Relaxed structures: TiN(001) on HfSiO4(101) (zircon structure)

The metal film is strained to fit the substrate, and the learned potential PET-MAD placed it. DFT then relaxed the substrate's upper half and the film's two nearest planes, with the rest of the film rigid.

The substrate's slab alone (16 Hf, 64 O and 16 Si atoms), relaxed in r2SCAN+rVV10:
96
Lattice="-7.1299 5.2779 0 -7.8139 -10.5557 0 0 0 26.9394" pbc="T T F"
O -11.56 -7.359 5.501
O -6.042 -7.359 5.501
O -10.011 -5.266 5.5
O -4.492 -5.266 5.5
O -7.653 -2.081 5.501
O -2.135 -2.081 5.501
O -6.104 0.012 5.5
O -0.586 0.012 5.5
Hf -7.027 -9.095 5.626
Hf -8.638 -3.817 5.626
Hf -3.12 -3.817 5.626
Hf -4.731 1.461 5.626
O -8.65 -7.894 5.895
O -10.261 -2.616 5.895
O -4.743 -2.616 5.895
O -6.354 2.662 5.895
Si -11.259 -5.962 6.246
Si -5.741 -5.962 6.246
Si -7.352 -0.684 6.246
Si -1.834 -0.684 6.246
O -12.601 -4.969 6.289
O -7.083 -4.969 6.289
O -8.694 0.309 6.289
O -3.176 0.309 6.289
Si -8.594 -7.935 7.476
Si -10.205 -2.658 7.476
Si -4.687 -2.658 7.476
Si -6.298 2.62 7.476
O -7.258 -8.925 7.64
O -8.87 -3.647 7.64
O -3.351 -3.647 7.64
O -4.963 1.631 7.64
O -11.142 -6.049 7.919
O -5.623 -6.049 7.919
O -7.235 -0.771 7.919
O -1.716 -0.771 7.919
O -9.863 -8.517 8.279
O -8.408 -6.553 8.279
O -11.474 -3.239 8.279
O -5.956 -3.239 8.279
O -10.019 -1.275 8.279
O -4.501 -1.275 8.279
O -7.567 2.039 8.279
O -6.113 4.003 8.279
Hf -12.88 -4.763 8.593
Hf -7.362 -4.763 8.593
Hf -8.973 0.515 8.593
Hf -3.455 0.515 8.593
Hf -10.207 -6.741 9.654
Hf -11.818 -1.464 9.654
Hf -6.3 -1.464 9.654
Hf -7.911 3.814 9.654
O -14.644 -4.979 9.977
O -9.126 -4.979 9.977
O -13.189 -3.013 9.977
O -7.67 -3.013 9.977
O -10.737 0.299 9.977
O -5.219 0.299 9.977
O -9.282 2.265 9.977
O -3.763 2.265 9.977
O -11.911 -5.48 10.364
O -6.393 -5.48 10.364
O -8.004 -0.203 10.364
O -2.486 -0.203 10.364
O -8.676 -7.875 10.62
O -10.287 -2.597 10.62
O -4.769 -2.597 10.62
O -6.381 2.681 10.62
Si -7.338 -8.865 10.771
Si -8.95 -3.587 10.771
Si -3.432 -3.587 10.771
Si -5.043 1.691 10.771
O -10.457 -6.557 11.986
O -4.939 -6.557 11.986
Si -11.793 -5.568 12.047
Si -6.274 -5.568 12.047
O -6.55 -1.279 11.986
O -1.032 -1.279 11.986
Si -7.886 -0.29 12.047
Si -2.367 -0.29 12.047
O -7.276 -8.912 12.353
O -8.887 -3.634 12.353
O -3.368 -3.634 12.353
O -4.98 1.644 12.353
Hf -8.897 -7.712 12.629
Hf -10.508 -2.434 12.629
Hf -4.99 -2.434 12.629
Hf -6.602 2.844 12.629
O -13.045 -6.262 12.782
O -7.526 -6.262 12.782
O -11.494 -4.168 12.783
O -5.976 -4.168 12.783
O -9.138 -0.984 12.782
O -3.619 -0.984 12.782
O -7.587 1.11 12.783
O -2.069 1.11 12.783

The strained film alone (48 N and 48 Ti atoms), relaxed in r2SCAN+rVV10:
96
Lattice="-7.1299 5.2779 0 -7.8139 -10.5557 0 0 0 26.9394" pbc="T T F"
N -7.617 -9.639 15.105
N -11.181 -7 15.105
N -8.097 -6.561 15.105
N -5.012 -6.121 15.105
N -11.662 -3.922 15.105
N -8.577 -3.482 15.105
N -5.492 -3.042 15.105
N -2.407 -2.602 15.105
N -9.057 -0.403 15.105
N -5.972 0.037 15.105
N -2.887 0.477 15.105
N -6.452 3.116 15.105
Ti -9.399 -8.321 15.246
Ti -6.315 -7.881 15.246
Ti -12.964 -5.682 15.246
Ti -9.88 -5.242 15.246
Ti -6.795 -4.802 15.246
Ti -3.71 -4.362 15.246
Ti -10.36 -2.163 15.246
Ti -7.275 -1.723 15.246
Ti -4.19 -1.283 15.246
Ti -1.105 -0.844 15.246
Ti -7.755 1.356 15.246
Ti -4.67 1.795 15.246
Ti -7.617 -9.64 17.223
N -9.399 -8.32 17.189
N -6.315 -7.88 17.189
Ti -11.182 -7.001 17.223
Ti -8.097 -6.561 17.223
Ti -5.012 -6.121 17.223
N -12.964 -5.681 17.189
N -9.88 -5.241 17.189
N -6.795 -4.802 17.189
N -3.71 -4.362 17.189
Ti -11.662 -3.922 17.223
Ti -8.577 -3.482 17.223
Ti -5.492 -3.042 17.223
Ti -2.408 -2.603 17.223
N -10.36 -2.163 17.189
N -7.275 -1.723 17.189
N -4.19 -1.283 17.189
N -1.105 -0.843 17.189
Ti -9.057 -0.404 17.223
Ti -5.973 0.036 17.223
Ti -2.888 0.476 17.223
N -7.755 1.356 17.189
N -4.67 1.796 17.189
Ti -6.453 3.115 17.223
N -7.618 -9.64 19.283
Ti -9.4 -8.321 19.283
Ti -6.315 -7.881 19.283
N -11.182 -7.001 19.283
N -8.098 -6.561 19.283
N -5.013 -6.122 19.283
Ti -12.965 -5.682 19.283
Ti -9.88 -5.242 19.283
Ti -6.795 -4.802 19.283
Ti -3.711 -4.362 19.283
N -11.663 -3.922 19.283
N -8.578 -3.483 19.283
N -5.493 -3.043 19.283
N -2.408 -2.603 19.283
Ti -10.36 -2.163 19.283
Ti -7.276 -1.723 19.283
Ti -4.191 -1.284 19.283
Ti -1.106 -0.844 19.283
N -9.058 -0.404 19.283
N -5.973 0.036 19.283
N -2.888 0.476 19.283
Ti -7.756 1.355 19.283
Ti -4.671 1.795 19.283
N -6.453 3.115 19.283
Ti -7.618 -9.64 21.396
N -9.4 -8.321 21.396
N -6.315 -7.881 21.396
Ti -11.182 -7.001 21.396
Ti -8.098 -6.561 21.396
Ti -5.013 -6.122 21.396
N -12.965 -5.682 21.396
N -9.88 -5.242 21.396
N -6.795 -4.802 21.396
N -3.711 -4.362 21.396
Ti -11.663 -3.922 21.396
Ti -8.578 -3.483 21.396
Ti -5.493 -3.043 21.396
Ti -2.408 -2.603 21.396
N -10.36 -2.163 21.396
N -7.276 -1.723 21.396
N -4.191 -1.284 21.396
N -1.106 -0.844 21.396
Ti -9.058 -0.404 21.396
Ti -5.973 0.036 21.396
Ti -2.888 0.476 21.396
N -7.756 1.355 21.396
N -4.671 1.795 21.396
Ti -6.453 3.115 21.396
